Relaxed structures: amorphous SiO2/HfO2 with an oxide layer of 75% Ag and 25% Li

Each slab has the added oxide between SiO2 below and HfO2 above. Learned potentials melted, quenched and relaxed it. DFT then relaxed only its middle, for up to 12 steps.

A slab (Ag6Hf24Li2O100Si24), relaxed in r2SCAN:
156
Lattice="10.5 0 0 0 10.5 0 0 0 28" pbc="T T F"
O 5.676 0.878 5.133
O 5.989 3.707 5.265
O 4.788 8.552 5.349
O 7.83 5.786 5.541
O 5.156 6.067 5.896
Si 5.959 2.256 6.015
Si 6.423 5.077 6.041
O -0.001 6.681 5.988
O 2.629 6.923 6.028
Si 5.198 10.013 5.952
Si 4.192 7.309 6.255
O 2.158 2.069 6.41
O 1.403 4.589 6.405
Si 8.938 6.659 6.396
O 8.448 8.192 6.389
O 8.978 0.225 6.624
O 7.445 2.252 6.639
O 3.774 10.405 6.622
Si 1.363 6.176 6.728
O 10.113 2.678 6.931
O 6.44 9.789 6.973
O 4.737 2.256 7.115
Si 1.163 3.161 7.091
Si 3.377 1.341 7.205
Si 8.837 1.728 7.236
Si 8.029 9.513 7.181
O 6.666 4.734 7.635
O 8.926 6.031 7.906
O 4.245 7.67 7.853
O 1.363 6.406 8.356
O 6.693 7.176 8.476
O 1.645 3.34 8.647
Si 7.486 5.762 8.59
O 2.813 1.052 8.703
O 8.643 1.626 8.844
Li 5.609 3.039 8.768
O 8.263 9.516 8.792
Si 5.213 7.354 9.093
Si 2.422 2.34 9.65
O 4.949 5.784 9.625
Si 8.606 0.303 9.797
O 3.81 3.204 9.799
Si 1.317 6.025 9.915
O 7.714 5.464 10.12
O 6.451 3.112 10.257
O 5.001 8.384 10.304
Si 4.096 4.682 10.487
O 0.121 5.077 10.491
O 2.68 5.417 10.532
O 10.004 0.308 10.609
O 7.39 0.368 10.837
O 1.584 1.935 10.94
O 0.949 7.25 10.971
Si 7.626 5.926 11.664
Si 0.458 1.013 11.758
Si 6.185 3.38 11.76
Si 0.067 6.089 11.837
O 4.731 4.25 11.918
O 6.635 7.184 11.905
Si 5.416 8.246 11.898
O 9.046 6.557 12.058
Si 6.836 0.475 12.346
O 7.171 4.551 12.437
O 5.678 9.789 12.425
O 6.229 1.973 12.639
Ag 2.531 8.87 12.577
O 1.18 10.399 12.615
O 10.056 1.961 12.767
O 4.285 7.705 12.886
O 0.842 5.526 13.088
Ag 2.866 6.119 13.424
O 7.909 10.486 13.428
Li 0.001 4.562 14.325
Si 9.952 1.949 14.431
O 8.859 5.346 14.411
O 10.14 7.841 14.405
Hf 9.073 9.537 14.711
Ag 6.755 4.681 14.796
Ag 4.939 9.533 14.775
O 10.421 0.461 14.924
Ag 2.171 10.358 14.869
O 0.58 2.958 15.005
Si 9.007 6.768 15.035
O 7.748 7.856 15.025
O 8.518 2.218 15.158
Ag 1.425 7.486 15.518
O 2.911 6.716 16.708
O 9.225 6.655 16.654
O 3.027 9.458 16.697
O 9.011 9.492 16.692
O 2.646 1.585 16.784
O 5.951 1.566 16.823
O 6.001 4.052 16.759
O 2.658 4.087 16.903
O 5.973 6.761 16.905
O 5.985 9.305 16.862
Hf 7.722 2.788 17.014
Hf 0.996 2.924 17.033
O 9.565 3.831 17.066
Hf 4.294 2.712 17.302
Hf 7.617 7.93 17.256
Hf 4.328 7.925 17.367
O 0.525 1.224 18.019
O 8.002 1.22 18.246
Hf 2.509 0.071 18.296
Hf 6.056 0.188 18.367
Hf 6.041 5.351 18.442
Hf 9.593 5.383 18.404
Hf 2.488 5.504 18.391
O 0.746 6.436 18.438
Hf 9.614 10.384 18.445
O 4.271 1.25 18.691
O 7.801 6.497 18.695
O 7.652 3.936 18.807
O 4.289 6.522 18.827
O 0.895 3.946 18.854
O 4.392 3.963 18.869
O 7.73 9.229 18.881
O 4.284 9.268 18.901
O 0.841 9.36 18.863
O 2.547 5.147 20.523
O 6.044 5.15 20.522
O 9.538 5.151 20.523
O 2.546 10.397 20.523
O 6.045 10.401 20.524
O 9.538 10.402 20.524
O 2.55 2.621 20.715
O 6.05 2.624 20.72
O 9.55 2.625 20.72
O 2.551 7.872 20.716
O 6.051 7.874 20.721
O 9.549 7.876 20.72
Hf 0.8 3.738 21.007
Hf 4.3 3.739 21.007
Hf 7.799 3.741 21.01
Hf 0.801 8.988 21.007
Hf 4.301 8.988 21.008
Hf 7.799 8.991 21.011
Hf 2.55 1.152 22.107
Hf 6.05 1.153 22.11
Hf 9.549 1.155 22.109
Hf 2.55 6.401 22.105
Hf 6.05 6.401 22.109
Hf 9.549 6.404 22.108
O 0.802 2.3 22.533
O 4.298 2.3 22.534
O 7.801 2.303 22.535
O 0.797 5.109 22.475
O 4.3 5.107 22.478
O 7.795 5.111 22.482
O 0.802 7.549 22.533
O 4.299 7.549 22.534
O 7.801 7.552 22.536
O 0.797 10.359 22.477
O 4.301 10.358 22.48
O 7.795 10.362 22.484

A slab (Ag6Hf24Li2O100Si24), relaxed in r2SCAN:
156
Lattice="10.5 0 0 0 10.5 0 0 0 28" pbc="T T F"
O 1.223 1.496 5.188
O 0.797 4.043 5.18
O 8.543 4.627 5.156
O 10.306 6.548 5.178
O 5.775 4.204 5.417
O 3.434 2.932 5.472
O 0.224 9.252 5.516
Si 10.056 5 5.661
Si 1.808 2.898 5.796
Si 1.114 0.074 5.969
Si 7.151 4.893 5.98
O 6.842 6.506 6.012
O 2.092 7.518 6.009
O 2.669 10.062 6.022
Si 0.482 7.724 6.061
O 4.549 8.046 6.318
Si 4.738 3.371 6.374
Si 3.081 8.616 6.656
Si 5.918 7.465 6.949
O 5.706 2.26 7.145
O 0.391 0.531 7.337
O 10.038 4.964 7.292
O 1.788 3.089 7.434
O 7.397 4.171 7.427
O 6.677 8.809 7.431
O 8.363 1.619 7.522
O 4.088 4.281 7.571
O 0.072 7.45 7.636
Si 7.131 2.637 7.912
Si 9.507 0.617 8.144
O 5.611 6.534 8.242
O 2.691 8.867 8.222
O 8.942 9.605 8.249
Si 2.647 4.184 8.306
O 1.87 5.605 8.296
Si 0.286 5.98 8.317
Si 7.537 9.067 8.777
O 7.021 2.79 9.495
O 9.913 1.169 9.641
O 6.874 10.315 9.615
O 10.082 5.982 9.728
O 3.219 4.04 9.837
Si 5.628 7.06 9.752
O 7.101 7.825 9.814
Si 2.78 8.409 9.803
O 4.34 8.014 10.019
O 4.561 0.956 10.148
O 1.9 1.728 10.444
O 1.71 7.327 10.458
O 5.341 5.767 10.654
O 2.556 9.762 10.67
Si 5.947 0.353 10.803
Si 3.112 0.782 10.889
Si 0.299 1.765 10.886
Si 4.281 4.553 10.962
Si 0.154 6.864 10.968
Si 6.883 3.037 11.072
O 10.446 3.347 11.109
O 9.877 8.213 11.247
O 5.358 3.429 11.421
O 6.876 1.471 11.63
O 8.007 4.004 11.705
O 5.462 9.802 11.956
Si 9.597 4.193 12.227
O 3.388 4.88 12.244
O 10.29 5.742 12.16
O 0.118 1.084 12.332
O 3.48 0.926 12.49
Ag 1.061 9.56 12.717
Ag 9.015 8.748 12.998
Si 4.435 10.262 13.172
Ag 8.112 0.99 13.536
O 3.282 9.152 13.571
O 9.69 3.724 13.746
Li 0.529 2.418 13.775
Hf 3.521 5.184 14.144
O 4.651 7.004 14.208
O 2.188 6.825 14.311
O 5.306 0.108 14.449
Ag 10.332 6.699 14.383
Ag 5.453 2.188 14.599
Si 3.356 7.894 14.615
Ag 6.674 7.449 14.656
O 8.831 9.785 14.697
O 2.123 4.059 14.968
O 5.119 4.227 14.967
O 3.301 8.447 16.146
O 7.953 7.681 16.291
Li 5.307 9.937 16.309
O 0.201 0.485 16.626
O 3.443 0.533 16.609
O 0.108 5.809 16.577
O 3.664 5.826 16.583
O 0.333 8.457 16.596
Hf 8.938 9.466 16.609
O 7.192 0.02 16.736
Hf 1.892 4.631 16.844
O 7.171 5.186 16.833
Hf 5.233 4.442 16.97
Hf 9.072 4.509 17.038
Hf 1.882 9.794 17.013
O 0.43 3.405 17.442
O 5.695 2.6 17.561
O 3.35 3.466 17.628
O 8.592 2.683 17.687
O 5.51 8.1 17.894
Hf 7.208 7.029 18.064
Hf 3.766 7.189 18.142
Hf 7.124 1.291 18.17
Hf 3.838 1.609 18.171
Hf 10.457 1.64 18.201
Hf 0.224 7.196 18.201
O 8.93 8.167 18.448
O 2.062 8.395 18.47
O 1.87 0.688 18.648
O 1.89 5.815 18.617
O 8.955 0.35 18.694
O 9.024 5.589 18.663
O 5.341 5.669 18.657
O 5.364 0.394 18.759
O 0.162 1.632 20.328
O 3.669 1.629 20.323
O 7.174 1.629 20.323
O 0.172 6.884 20.337
O 3.678 6.884 20.328
O 7.173 6.882 20.332
O 0.169 4.358 20.526
O 3.673 4.355 20.514
O 7.172 4.354 20.523
O 0.167 9.604 20.529
O 3.668 9.603 20.522
O 7.172 9.601 20.524
Hf 1.918 0.221 20.811
Hf 5.421 0.217 20.805
Hf 8.918 0.221 20.812
Hf 1.923 5.474 20.812
Hf 5.423 5.473 20.811
Hf 8.92 5.474 20.818
Hf 0.168 2.886 21.913
Hf 3.671 2.886 21.905
Hf 7.169 2.881 21.909
Hf 0.17 8.137 21.922
Hf 3.671 8.135 21.915
Hf 7.17 8.134 21.919
O 1.918 1.594 22.279
O 5.421 1.59 22.275
O 8.916 1.591 22.286
O 1.923 4.034 22.334
O 5.417 4.032 22.335
O 8.918 4.033 22.343
O 1.929 6.842 22.287
O 5.421 6.84 22.288
O 8.919 6.841 22.294
O 1.919 9.285 22.343
O 5.42 9.283 22.338
O 8.918 9.285 22.347

A slab (Ag6Hf24Li2O100Si24), relaxed in r2SCAN:
156
Lattice="10.5 0 0 0 10.5 0 0 0 28" pbc="T T F"
O 5.078 5.465 5.133
O 4.267 8.167 5.079
O 4.216 2.88 5.207
O 3.462 0.288 5.322
O 9.48 2.924 5.519
O 1.594 2.156 5.601
O 6.843 3.628 5.572
O 1.657 8.867 5.718
Si 5.261 3.991 5.832
Si 5.203 6.975 5.758
Si 3.259 9.254 5.829
Si 3.172 1.799 5.878
O 6.788 7.422 5.861
O 10.28 0.239 5.954
O 8.656 5.58 6.042
Si 8.335 3.964 6.146
O 9.494 8.159 6.09
Si 0.085 1.847 6.15
Si 0.212 9.227 6.441
Si 8.275 7.118 6.522
O 4.516 6.729 7.198
O 4.916 3.97 7.445
O 3.715 9.208 7.4
O 3.427 1.845 7.489
O 8.313 3.641 7.727
O 0.013 2.103 7.752
O 8.092 7.309 8.143
O 0.502 9.185 8.06
Si 3.869 7.798 8.198
Si 4.4 2.756 8.418
Si 9.313 2.744 8.62
O 2.362 7.375 8.625
O 5.733 1.923 8.813
O 8.348 1.566 9.213
Si 1.091 8.235 9.223
O 4.97 8.033 9.341
O 10.441 7.109 9.53
Si 8.804 7.121 9.594
O 3.454 3.024 9.708
Si 6.932 1.966 9.912
O 9.765 3.692 9.882
O 1.053 1.343 10.148
O 8.32 5.762 10.299
O 7.144 3.478 10.501
O 1.393 9.175 10.513
O 8.335 8.282 10.618
Si 2.388 2.205 10.654
Li 0.862 4.858 10.839
Si 8.528 4.267 10.867
Si 4.868 8.078 10.941
O 6.671 1.009 11.158
O 3.502 7.332 11.247
Si 1.444 0.133 11.262
O 2.961 0.852 11.398
O 4.961 9.579 11.473
O 1.795 3.363 11.605
O 6.114 7.268 11.65
Si 7.577 7.989 12.035
O 1.594 5.847 12.246
Si 6.08 10.47 12.232
O 8.968 4.144 12.391
O 0.642 0.286 12.655
Ag 9.741 2.076 12.714
Li 5.688 5.716 12.748
Si 2.81 6.869 12.651
O 7.264 9.441 12.677
O 8.248 6.958 13.04
O 4.097 2.87 13.196
O 3.91 5.753 13.243
Hf 2.603 4.156 13.279
O 5.53 0.679 13.536
O 2.417 8.111 13.53
Ag 10.269 6.185 13.705
Si 4.319 1.578 14.18
O 3.04 0.596 14.39
Hf 1.018 0.698 14.841
O 1.914 2.896 14.81
Ag 8.709 4.012 14.8
O 1.721 5.302 14.899
Ag 8.134 7.494 15.037
Ag 3.803 8.936 15.041
O 9.965 1.913 15.191
O 0.143 9.458 15.414
O 4.894 2.135 15.577
Ag 1.366 7.593 15.603
Si 1.766 4.069 15.942
O 1.215 0.975 16.863
O 7.963 8.291 16.869
O 8.377 3.571 16.979
O 0.591 3.957 17.02
O 3.064 4.055 16.982
O 4.501 8.19 16.956
Hf 9.799 9.21 17.222
O 8.794 0.486 17.322
Hf 9.906 2.225 17.326
O 2.369 6.748 17.428
O 3.862 0.355 17.502
Hf 4.588 2.494 17.471
O 5.575 4.321 17.605
Hf 4.369 6.081 17.694
O 9.977 7.352 18.027
Si 4.508 9.411 18.024
O 6.196 2.019 18.512
O 5.975 6.73 18.544
Hf 7.36 3.881 18.647
O 0.856 9.426 18.599
O 6.007 9.659 18.551
Hf 2.07 0.552 18.695
Hf 7.809 7.379 18.715
Hf 7.465 0.455 18.858
Hf 1.823 4.013 18.902
Hf 1.274 7.306 18.937
O 0.781 2.207 18.971
O 3.351 2.322 19.149
O 8.635 2.256 19.221
O 8.382 5.531 19.232
O 3.43 9.161 19.246
O 3.494 5.452 19.316
O 8.614 9.232 19.296
O 0.737 5.496 19.452
O 2.214 0.416 20.915
O 7.464 0.413 20.916
O 2.214 3.914 20.917
O 7.462 3.915 20.917
O 2.214 7.415 20.915
O 7.465 7.411 20.915
O 4.742 0.415 21.116
O 9.994 0.412 21.115
O 4.742 3.918 21.116
O 9.992 3.91 21.116
O 4.743 7.416 21.114
O 9.993 7.413 21.113
Hf 3.632 2.166 21.4
Hf 8.881 2.161 21.401
Hf 3.631 5.667 21.401
Hf 8.882 5.662 21.4
Hf 3.631 9.164 21.4
Hf 8.882 9.163 21.4
Hf 0.97 0.411 22.503
Hf 6.217 0.414 22.503
Hf 0.968 3.91 22.503
Hf 6.217 3.915 22.504
Hf 0.967 7.411 22.502
Hf 6.219 7.413 22.502
O 2.265 2.163 22.873
O 5.071 2.167 22.928
O 7.512 2.163 22.872
O 10.324 2.16 22.928
O 2.266 5.665 22.874
O 5.074 5.668 22.927
O 7.516 5.666 22.875
O 10.325 5.661 22.925
O 2.265 9.163 22.873
O 5.074 9.164 22.927
O 7.514 9.166 22.872
O 10.324 9.161 22.927

A slab (Ag6Hf24Li2O100Si24), relaxed in r2SCAN:
156
Lattice="10.5 0 0 0 10.5 0 0 0 28" pbc="T T F"
O 6.141 0.869 5.116
O 4.824 8.987 5.237
O 6.362 3.542 5.343
O 5.346 5.989 5.295
O 8.602 1.873 5.403
O 3.577 0.885 5.737
Si 7.016 2.098 5.743
Si 4.957 0.007 5.844
O 0.947 1.643 5.877
O 10.083 3.88 5.866
O 9.335 6.486 5.927
Si 5.143 7.518 5.904
O 1.465 5.712 5.971
Si 9.977 2.309 6.212
Si 5.979 4.816 6.273
Si 10.425 5.354 6.423
O 6.708 7.78 6.385
O 1.809 9.721 6.529
Si 2.174 0.802 6.557
Si 7.979 6.825 6.803
O 3.753 7.246 6.768
O 7.331 5.355 6.992
Si 2.366 6.455 7.122
O 6.782 2.084 7.356
O 5.356 10.391 7.442
O 5.014 4.557 7.553
O 1.222 7.476 7.667
O 9.706 1.882 7.759
Si 1.21 9.049 7.877
O 10.347 5.186 8.038
O 8.545 7.534 8.123
Si 6.513 0.741 8.213
O 2.41 1.189 8.153
O 2.702 5.34 8.249
O 10.334 9.829 8.152
O 7.905 10.429 8.232
Si 9.359 0.531 8.593
Si 4.13 4.897 8.87
O 2.109 9.361 9.204
Si 2.533 0.38 9.557
Si 0.019 5.116 9.626
O 6.194 1.186 9.724
O 4.56 6.208 9.694
Si 8.396 7.143 9.719
O 3.983 3.644 9.899
O 0.252 3.558 10.01
O 9.557 1.127 10.121
O 9.123 5.749 10.135
O 6.912 6.753 10.228
O 3.917 0.243 10.347
O 1.111 6.105 10.355
O 1.594 1.227 10.535
O 8.973 8.457 10.476
Si 0.245 2.092 10.705
Si 5.279 0.79 10.986
Si 5.545 6.334 10.963
Si 4.28 3.611 11.51
O 5.281 4.893 11.768
O 4.99 2.16 11.871
Si 1.012 6.493 11.943
O 5.957 10.158 11.902
O 5.231 7.55 11.969
Si 9.188 8.624 12.112
O 0.364 2.447 12.306
O 2.896 3.597 12.383
O 10.242 7.394 12.412
O 0.714 5.054 12.645
O 2.35 7.148 12.562
O 7.691 8.261 12.694
Si 6.144 8.709 12.679
O 9.652 9.973 12.767
Si 1.339 3.609 12.981
Ag 2.184 8.997 13.631
Li 0.249 0.756 13.672
Ag 4.031 1.204 14.093
Ag 3.737 6.488 14.145
O 5.623 8.874 14.161
Li 8.489 0.031 14.257
O 1.923 0.332 14.547
O 1.221 3.423 14.557
Ag 0.872 6.655 14.778
O 9.491 1.42 14.946
O 9.215 5.147 15.195
O 5.16 5.464 15.343
Ag 3.651 3.939 15.353
Hf 9.886 3.269 15.621
O 4.18 10.402 16.045
Hf 5.763 9.332 16.109
O 7.605 10.204 16.149
Hf 2.189 0.538 16.522
O 3.328 2.247 16.656
O 8.155 2.561 16.747
O 0.327 7.264 16.824
O 7.39 7.425 16.804
O 4.535 7.651 16.762
O 0.356 9.988 16.8
O 0.537 2.011 16.9
Hf 9.187 0.683 17.01
Ag 2.488 5.914 16.993
Hf 9.154 6.069 16.965
Hf 5.846 5.967 17.144
O 10.247 4.428 17.432
O 7.629 5.043 17.833
O 5.352 4.197 17.964
O 2.446 9.617 18.047
O 5.801 9.471 18.236
Hf 0.542 8.572 18.324
Hf 7.309 3.133 18.449
Hf 3.919 2.881 18.455
O 2.386 4.246 18.47
Hf 3.965 8.411 18.549
O 9.114 9.702 18.531
Hf 0.741 3.119 18.586
Hf 7.557 8.489 18.585
O 9.198 1.996 18.938
O 9.237 7.136 18.906
O 2.218 1.706 19.014
O 5.756 1.894 18.963
O 5.699 6.993 18.996
O 2.242 7.273 18.96
O 0.484 3.027 20.621
O 3.977 3.029 20.619
O 7.485 3.026 20.618
O 0.482 8.276 20.616
O 3.977 8.278 20.616
O 7.485 8.276 20.614
O 0.487 0.5 20.811
O 3.985 0.503 20.81
O 7.487 0.501 20.812
O 0.488 5.748 20.812
O 3.985 5.752 20.811
O 7.487 5.75 20.806
Hf 2.235 1.621 21.104
Hf 5.737 1.618 21.102
Hf 9.237 1.618 21.104
Hf 2.235 6.869 21.103
Hf 5.737 6.868 21.097
Hf 9.238 6.867 21.099
Hf 0.487 4.283 22.205
Hf 3.985 4.286 22.203
Hf 7.488 4.284 22.199
Hf 0.486 9.531 22.201
Hf 3.985 9.535 22.2
Hf 7.486 9.531 22.199
O 2.237 0.184 22.63
O 5.736 0.182 22.629
O 9.237 0.181 22.631
O 2.235 2.993 22.576
O 5.735 2.994 22.57
O 9.236 2.991 22.574
O 2.238 5.435 22.632
O 5.739 5.434 22.626
O 9.235 5.434 22.628
O 2.233 8.243 22.572
O 5.736 8.242 22.566
O 9.235 8.239 22.569

A slab (Ag6Hf24Li2O100Si24), relaxed in r2SCAN:
156
Lattice="10.5 0 0 0 10.5 0 0 0 28" pbc="T T F"
O 1.266 4.502 5.128
O 0.423 7.21 5.237
O 9.204 5.132 5.305
O 2.024 1.841 5.454
O 6.231 4.824 5.493
O 1.295 9.807 5.522
O 7.524 7.031 5.562
O 6.347 9.361 5.643
Si 0.225 5.643 5.693
O 9.134 9.117 5.677
O 3.734 3.728 5.837
Si 7.704 5.474 5.9
Si 2.143 3.384 5.957
Si 0.193 8.676 5.962
O 3.873 10.435 6.045
Si 7.675 8.526 6.124
Si 2.305 0.413 6.187
Si 4.957 4.532 6.522
Si 5.14 9.681 6.719
O 4.251 5.845 7.16
O 0.579 5.734 7.287
O 7.866 5.01 7.448
O 1.551 3.405 7.499
O 4.654 8.32 7.458
O 0.396 8.59 7.553
O 5.615 3.677 7.739
O 7.579 8.41 7.749
O 2.048 0.667 7.771
O 5.914 10.472 7.92
O 7.849 2.363 8.188
Si 4.088 7.032 8.248
Si 7.139 3.821 8.268
Si 1.022 4.642 8.411
O 2.556 7.418 8.598
Si 7.001 9.549 8.743
Si 1.189 8.236 8.901
O 10.316 1.307 8.962
Si 1.3 0.685 9.19
O 10.081 4.627 9.243
Si 8.752 1.578 9.34
O 8.102 0.083 9.363
O 4.695 6.638 9.709
O 1.306 9.631 9.706
O 6.85 4.198 9.789
O 1.82 5.129 9.757
O 0.311 7.252 9.924
O 6.426 8.735 9.97
O 2.137 1.519 10.299
Si 0.295 5.675 10.327
O 8.668 2.375 10.754
Si 6.521 3.918 11.325
Si 4.807 6.487 11.329
O 0.43 3.043 11.403
Li 3.931 3.364 11.451
O 5.223 4.907 11.613
Si 6.754 8.782 11.556
O 10.109 5.296 11.729
Si 1.536 1.94 11.795
O 5.78 2.469 11.785
Si 9.407 3.577 11.804
O 5.88 7.48 12.022
O 6.13 10.236 11.98
O 7.873 4.303 12.058
O 8.249 8.618 12.052
Ag 9.778 10.015 12.129
O 3.433 6.75 12.178
O 0.997 0.647 12.573
O 2.691 2.724 12.622
Si 6.086 1.132 12.768
Ag 9.736 7.084 13.197
O 7.529 1.449 13.416
O 9.521 3.172 13.417
Ag 1.563 4.503 13.606
Si 3.411 6.936 13.836
O 4.979 0.869 13.946
Ag 1.419 9.357 13.881
Li 3.512 2.129 14.132
Si 8.207 2.708 14.241
O 3.732 8.501 14.277
O 4.55 5.923 14.401
O 1.955 6.544 14.425
O 7.059 3.817 14.525
Ag 9.414 10.169 14.922
O 10.365 8.138 15.045
Hf 5.463 4.495 15.413
Hf 4.59 9.949 15.437
O 8.71 2.047 15.603
O 4.139 3.087 15.597
Hf 0.765 6.991 16.376
O 3.203 0.297 16.543
O 10.025 5.439 16.618
O 5.31 8.578 16.672
O 5.867 0.594 16.856
Ag 0.377 1.742 16.94
O 5.531 5.755 16.968
O 9.052 0.072 17.119
O 2.533 5.756 17.055
O 2.353 8.332 17.117
O 6.234 3.193 17.258
Hf 7.777 1.677 17.381
Hf 4.203 2.043 17.386
Hf 4.011 7.16 17.485
O 2.219 2.728 17.627
O 10.351 7.858 17.968
O 8.949 3.047 18.198
Hf 9.411 4.916 18.408
Hf 2.531 9.83 18.51
Hf 2.471 4.447 18.585
Hf 5.87 4.652 18.643
O 7.508 8.522 18.639
Hf 9.335 9.345 18.633
Hf 5.943 9.631 18.551
O 4.273 3.374 18.87
O 0.721 0.055 18.993
O 4.11 0.6 19
O 7.624 5.596 19.042
O 4.171 8.524 18.957
O 7.433 0.63 19.1
O 0.724 5.357 19.125
O 4.156 5.837 19.096
O 2.405 4.528 20.729
O 5.909 4.52 20.732
O 9.405 4.523 20.729
O 2.4 9.774 20.728
O 5.906 9.771 20.734
O 9.397 9.774 20.732
O 2.405 1.798 20.93
O 5.906 1.795 20.937
O 9.403 1.799 20.933
O 5.902 7.045 20.922
O 9.4 7.048 20.918
O 2.403 7.051 20.914
Hf 0.652 0.684 21.218
Hf 4.153 0.684 21.224
Hf 7.654 0.681 21.225
Hf 0.652 5.933 21.207
Hf 4.151 5.931 21.212
Hf 7.652 5.929 21.212
Hf 2.405 3.27 22.314
Hf 5.907 3.266 22.319
Hf 9.407 3.269 22.317
Hf 2.401 8.515 22.308
Hf 5.903 8.512 22.312
Hf 9.401 8.513 22.311
O 0.656 2.118 22.745
O 0.654 4.559 22.68
O 4.152 4.558 22.684
O 7.657 4.557 22.687
O 0.653 7.363 22.734
O 4.15 7.363 22.738
O 7.652 7.361 22.739
O 0.648 9.804 22.683
O 4.148 9.802 22.686
O 7.651 9.801 22.692
O 4.155 2.118 22.751
O 7.657 2.116 22.753

A slab (Ag6Hf24Li2O100Si24), relaxed in r2SCAN:
156
Lattice="10.5 0 0 0 10.5 0 0 0 28" pbc="T T F"
O 4.432 2.27 5.135
O 1.666 3.479 5.252
O 6.175 0.134 5.421
O 9.395 3.806 5.48
O 7.003 2.709 5.553
O 8.606 9.774 5.804
Si 5.783 1.675 5.862
Si 3.135 2.977 5.868
O 7.207 5.324 6.095
O 6.801 7.912 6.077
O 0.163 8.031 6.127
Si 0.353 3.848 6.204
Si 7.929 3.869 6.206
Si 7.053 9.508 6.247
O 0.58 0.2 6.361
O 3.737 4.37 6.433
Si 10.016 9.482 6.544
O 2.503 6.864 6.58
O 0.433 5.36 6.82
O 2.725 1.775 6.874
Si 6.63 6.561 6.982
Si 0.928 6.899 7.033
Si 3.577 5.791 7.179
O 5.041 6.431 7.271
Si 1.262 1.297 7.364
O 0.365 2.667 7.35
O 5.627 1.62 7.497
O 8.175 3.65 7.793
O 6.676 9.743 7.82
O 9.646 9.429 8.112
O 7.392 6.573 8.427
Si 6.426 0.661 8.555
O 2.892 5.455 8.611
O 0.65 7.372 8.589
O 1.536 0.612 8.792
O 7.923 1.244 8.817
Si 8.338 2.804 9.181
Si 10.111 8.44 9.314
O 5.553 0.405 9.889
O 9.827 2.758 9.905
Si 7.198 7.301 9.876
O 5.888 8.318 10.008
O 7.183 3.492 10.1
Si 3.015 4.835 10.115
O 8.745 7.908 10.076
O 1.971 3.539 10.181
Si 1.759 10.382 10.206
O 4.625 4.481 10.332
O 0.61 9.212 10.37
O 3.271 9.699 10.369
Si 4.946 9.569 10.589
Si 0.722 2.662 10.803
O 6.817 6.048 10.833
Si 6.193 4.53 10.875
O 1.312 1.146 11.135
O 2.513 5.858 11.277
O 5.113 9.463 12.191
O 0.362 3.237 12.28
Ag 0.785 6.849 12.312
O 6.24 4.08 12.397
Ag 3.496 7.442 12.63
O 7.793 9.607 12.73
Ag 2.726 4.322 13.088
Si 6.309 9.791 13.336
O 10.055 7.942 13.613
O 9.461 1.332 13.682
Si 0.129 2.46 13.731
O 6.098 0.687 14.014
O 1.53 1.612 13.975
Si 5.842 4.254 13.956
Hf 9.31 9.783 14.034
O 5.605 5.892 14.149
O 4.477 3.402 14.156
O 6.169 8.488 14.374
Li 7.56 1.824 14.546
O 10.456 3.622 14.823
Ag 1.682 6.214 14.823
Ag 9.35 6.225 14.781
O 7.062 3.739 14.853
Si 5.307 7.247 14.95
O 3.739 7.678 14.92
Li 4.772 1.465 14.996
Si 1.715 0.724 15.329
O 0.569 10.03 15.373
O 3.17 0.058 15.472
O 8.278 9.842 15.667
Ag 3.324 4.103 15.787
O 1.379 1.827 16.529
O 5.741 2.103 16.648
O 8.802 5.042 16.63
O 5.65 7.369 16.555
O 1.693 7.538 16.724
O 8.764 2.423 16.793
O 1.661 4.8 16.776
O 5.316 4.816 16.817
Hf 3.48 8.823 16.76
Hf 10.422 3.752 16.911
Hf 6.985 3.758 16.958
O 8.908 7.786 16.955
Hf 7.074 8.925 17.075
Hf 0.174 8.848 17.192
O 5.132 9.851 17.302
O 2.1 9.827 17.795
Hf 5.446 1.139 18.274
O 7.312 10.46 18.31
O 10.267 10.478 18.253
Hf 1.704 1.153 18.416
Hf 8.79 1.296 18.408
Hf 5.225 6.106 18.359
Hf 1.857 6.151 18.366
Hf 8.789 6.294 18.378
O 10.492 5.163 18.537
O 3.662 7.694 18.544
O 7.111 5.152 18.573
O 3.562 1.884 18.699
O 0.104 2.513 18.771
O 7.034 2.487 18.843
O 3.52 5.167 18.772
O 7.062 7.739 18.782
O 0.148 7.711 18.872
O 1.823 1.299 20.484
O 5.325 1.303 20.484
O 8.831 1.299 20.485
O 1.822 6.549 20.485
O 5.321 6.551 20.483
O 8.831 6.55 20.485
O 1.823 3.827 20.68
O 5.32 3.83 20.677
O 8.82 3.827 20.682
O 1.819 9.077 20.684
O 5.319 9.079 20.681
O 8.817 9.076 20.683
Hf 0.072 2.714 20.968
Hf 3.571 2.715 20.968
Hf 7.069 2.717 20.969
Hf 0.069 7.964 20.971
Hf 3.569 7.966 20.97
Hf 7.068 7.966 20.971
Hf 1.821 0.051 22.07
Hf 5.32 0.052 22.069
Hf 8.821 0.05 22.07
Hf 1.823 5.301 22.069
Hf 5.32 5.301 22.068
Hf 8.824 5.301 22.069
O 0.072 1.344 22.442
O 3.57 1.346 22.441
O 7.072 1.346 22.439
O 0.073 6.595 22.444
O 3.57 6.597 22.442
O 7.071 6.595 22.44
O 0.072 4.154 22.492
O 3.572 4.155 22.494
O 7.069 4.156 22.493
O 0.068 9.404 22.494
O 3.571 9.406 22.495
O 7.066 9.405 22.497
